Relaxed structures: In0.625Ga0.375As0.875P0.125/In0.3125Al0.6875As on InP(001)

Each layer is strained to the substrate's lattice, and an alloy is one quasirandom cell.

A superlattice of the two layers (Al15As46Ga9In24P2), relaxed in r2SCAN:
96
Lattice="8.3226 0 0 0 8.3226 0 0 0 34.8268" pbc="T T T"
In 0.049 4.199 0.847
In 4.119 4.201 0.813
In 0.048 8.283 0.818
In 4.119 8.283 0.817
As 6.224 4.253 2.333
As 6.232 8.233 2.338
As 2.107 4.174 2.459
As 2.097 8.314 2.464
Ga 2.121 2.091 3.805
In 6.199 2.087 3.801
Ga 2.11 6.236 3.806
Ga 6.199 6.236 3.762
As 8.307 6.225 5.05
As 0.106 2.103 5.164
As 4.161 6.23 5.218
As 4.053 2.098 5.332
In 0.033 8.287 6.616
Ga 4.122 8.29 6.615
In 0.028 4.205 6.687
Ga 4.128 4.202 6.69
As 6.14 0.002 7.995
P 6.137 4.165 7.993
P 2.181 4.268 8.099
As 2.178 8.215 8.108
In 2.12 2.124 9.517
In 6.2 2.126 9.509
Ga 2.132 6.189 9.5
In 6.209 6.202 9.511
As 0.118 6.231 10.914
As 8.318 2.082 11.036
As 4.056 6.225 10.995
As 4.164 2.088 11.116
In 0.042 4.197 12.558
In 4.125 4.198 12.613
In 0.044 8.278 12.566
In 4.125 8.278 12.594
As 6.257 4.274 14.093
As 6.241 8.205 14.11
As 2.089 0.004 14.224
As 2.068 4.153 14.205
In 6.224 2.09 15.536
Ga 2.089 6.226 15.541
Ga 2.093 2.094 15.577
Ga 6.228 6.226 15.554
As 4.14 6.143 16.937
As 0.012 6.24 16.861
As 0.09 2.077 16.966
As 4.068 2.178 17.044
In 0.039 4.195 18.473
Al 4.117 4.194 18.462
In 0.047 8.285 18.471
In 4.119 8.288 18.459
As 6.139 4.259 19.865
As 2.179 4.178 20.01
As 6.242 8.232 19.958
As 2.086 8.314 20.102
Al 6.226 6.225 21.335
Al 2.096 2.1 21.389
In 6.226 2.105 21.366
Al 2.096 6.228 21.402
As 4.189 6.241 22.737
As 8.295 6.227 22.712
As 0.091 2.09 22.824
As 4.068 2.082 22.85
Al 4.168 4.192 24.123
Al 8.314 4.19 24.12
Al 4.168 8.292 24.125
Al 8.314 8.29 24.122
As 2.081 4.272 25.419
As 2.09 8.214 25.444
As 6.228 0.001 25.512
As 6.24 4.16 25.49
In 2.102 2.095 26.875
Al 6.223 2.096 26.877
Al 2.097 6.227 26.873
Al 6.224 6.227 26.868
As 0.007 6.239 28.16
As 8.221 2.08 28.274
As 4.152 6.144 28.251
As 4.265 2.179 28.365
In 0.003 4.196 29.782
Al 4.166 4.196 29.777
In 0.003 8.285 29.777
In 4.162 8.29 29.776
As 6.145 4.281 31.232
As 2.181 4.158 31.267
As 6.246 8.212 31.327
As 2.081 0.008 31.361
Al 2.094 6.225 32.649
Al 2.095 2.102 32.68
In 6.232 2.107 32.699
Al 6.23 6.223 32.716
As 0.027 6.22 34.009
As 4.136 6.242 34.018
As 0.11 2.099 34.124
As 4.053 2.081 34.134
